Relaxed structures from a DFT study of the aqueous cleavage of the Ge-O bond of GeF3-OSiH3 (a cluster model of SiGe's oxide) by water; 3 further explicit waters

They can include metastable forms and fragments. Learned potentials proposed many of the starting structures.

The reactants' complex (3 F, 1 Ge, 11 H, 5 O and 1 Si atoms, singlet), relaxed in B3LYP-D4 in a continuum of water:
21
pbc="F F F"
F 2.376 0.455 -1.28
Ge 1.488 1.7 -0.471
F 2.119 1.799 1.132
F 1.927 3.179 -1.257
O -0.203 1.427 -0.437
Si -1.573 1.51 -1.402
O -0.717 -0.143 2.2
O 0.607 -2.151 -0.835
O 1.647 -1.439 1.601
O -1.887 -1.607 0.184
H -1.545 2.786 -2.15
H -1.572 0.366 -2.336
H -2.72 1.461 -0.476
H -1.22 -0.662 1.524
H -0.623 0.733 1.794
H 1.088 -1.89 -0.01
H 0.875 -1.493 -1.495
H 0.862 -0.913 1.896
H 2.389 -0.816 1.611
H -1.037 -1.856 -0.258
H -2.281 -2.446 0.466

The products' complex (3 F, 1 Ge, 11 H, 5 O and 1 Si atoms, singlet), relaxed in B3LYP-D4 in a continuum of water:
21
pbc="F F F"
F 3.056 0.686 1.306
Ge 1.999 -0.686 0.709
F 0.995 -2.11 0.127
F 3.255 -1.839 1.203
O -1.4 0.79 0.481
Si -2.383 1.992 1.082
O -0.873 -2.255 -1.836
O 2.021 -0.048 -0.98
O 0.674 -0.258 1.85
O -0.422 0.251 -1.838
H -3.224 1.466 2.185
H -1.574 3.129 1.583
H -3.23 2.421 -0.052
H 2.572 0.752 -1.034
H -0.567 -2.743 -2.617
H -0.685 0.396 1.053
H -0.192 -2.407 -1.143
H 0.967 0.45 2.448
H -0.674 -0.744 -1.956
H -0.88 0.537 -0.971
H 0.564 0.219 -1.598

An intermediate (3 F, 1 Ge, 11 H, 5 O and 1 Si atoms, singlet), relaxed in B3LYP-D4 in a continuum of water:
21
pbc="F F F"
F -0.507 -1.249 2.577
Ge 0.505 -0.074 1.64
F 2.046 -0.676 2.365
F 0.328 1.19 2.931
O 0.588 -1.089 0.144
Si -0.008 -2.582 -0.188
O 1.528 1.302 0.651
O -1.559 0.726 -1.701
O 1.064 1.554 -1.849
O -1.21 0.726 0.924
H 0.526 -3.614 0.738
H -1.492 -2.61 -0.123
H 0.414 -2.919 -1.571
H 1.467 2.187 1.049
H 1.349 1.394 -0.36
H -1.807 -0.139 -2.066
H -2.234 1.345 -2.025
H 0.138 1.23 -1.947
H 1.61 0.945 -2.372
H -1.345 0.73 -0.072
H -1.402 1.62 1.254

An intermediate (3 F, 1 Ge, 11 H, 5 O and 1 Si atoms, singlet), relaxed in B3LYP-D4 in a continuum of water:
21
pbc="F F F"
F -3.148 -0.369 1.107
Ge -1.488 -0.23 0.506
F -1.394 1.416 1.272
F -1.583 -1.937 -0.068
O -1.17 0.391 -1.133
Si -1.06 1.961 -1.683
O -0.03 -0.73 1.53
O 0.829 -1.413 -2.159
O 1.323 1.104 2.712
O 1.618 -2.145 0.314
H 0.104 2.652 -1.082
H -2.303 2.709 -1.384
H -0.874 1.854 -3.148
H 0.663 -1.384 1.049
H 0.492 0.027 1.988
H 0.117 -0.78 -1.928
H 1.479 -0.891 -2.654
H 2.263 0.861 2.753
H 1.302 1.941 2.22
H 1.464 -3.098 0.422
H 1.396 -1.939 -0.637

An intermediate (3 F, 1 Ge, 11 H, 5 O and 1 Si atoms, singlet), relaxed in B3LYP-D4 in a continuum of water:
21
pbc="F F F"
F -0.16 -1.821 2.379
Ge -0.797 -1.413 0.732
F 0.301 -2.642 -0.044
F -2.132 -2.628 0.82
O 0.825 -0.225 0.436
Si 2.336 -0.708 -0.163
O 0.352 2.338 0.415
O -1.754 0.034 1.255
O -1.371 -0.955 -1.113
O -1.083 1.492 -1.813
H 3.158 0.522 -0.119
H 2.895 -1.743 0.725
H 2.208 -1.185 -1.554
H -1.645 0.17 2.208
H -0.133 2.691 1.179
H 0.641 0.769 0.497
H 1.133 2.907 0.311
H -0.945 -1.506 -1.792
H -1.262 0.028 -1.398
H -0.628 1.933 -1.06
H -1.938 1.942 -1.9

An intermediate (3 F, 1 Ge, 11 H, 5 O and 1 Si atoms, singlet), relaxed in B3LYP-D4 in a continuum of water:
21
pbc="F F F"
F 0.443 -0.968 2.063
Ge 0.375 -0.558 0.285
F 1.818 -1.634 -0.017
F 0.42 0.023 -1.43
O 1.938 0.786 0.659
Si 3.607 0.482 0.522
O -2.657 1.364 -0.705
O -0.715 0.925 0.694
O -0.901 -1.812 -0.11
O -2.956 -0.991 -1.607
H 3.925 0.099 -0.866
H 4.248 1.771 0.866
H 3.981 -0.565 1.489
H -0.979 0.914 1.629
H -2.416 1.974 -1.424
H 1.63 1.692 0.833
H -2.861 0.442 -1.13
H -1.137 -2.325 0.678
H -3.778 -1.418 -1.319
H -1.756 1.193 -0.06
H -2.229 -1.392 -1.051

An intermediate (3 F, 1 Ge, 11 H, 5 O and 1 Si atoms, singlet), relaxed in B3LYP-D4 in a continuum of water:
21
pbc="F F F"
F 0.339 2.505 1.501
Ge -0.657 1.054 0.985
F -1.841 1.47 2.239
F -1.744 -0.346 0.512
O 0.662 -0.081 1.412
Si 1.996 0.185 2.376
O -0.304 -0.184 -2.444
O 1.206 -1.572 -0.925
O -0.796 1.689 -0.696
O -2.574 -1.251 -1.917
H 2.98 1.061 1.699
H 2.598 -1.15 2.596
H 1.598 0.778 3.673
H 0.361 -0.76 -1.901
H -1.202 -0.678 -2.378
H 2.157 -1.488 -1.095
H 1.054 -1.134 -0.056
H -0.308 2.525 -0.788
H -0.45 0.635 -1.865
H -2.455 -1.036 -0.967
H -2.622 -2.22 -1.962
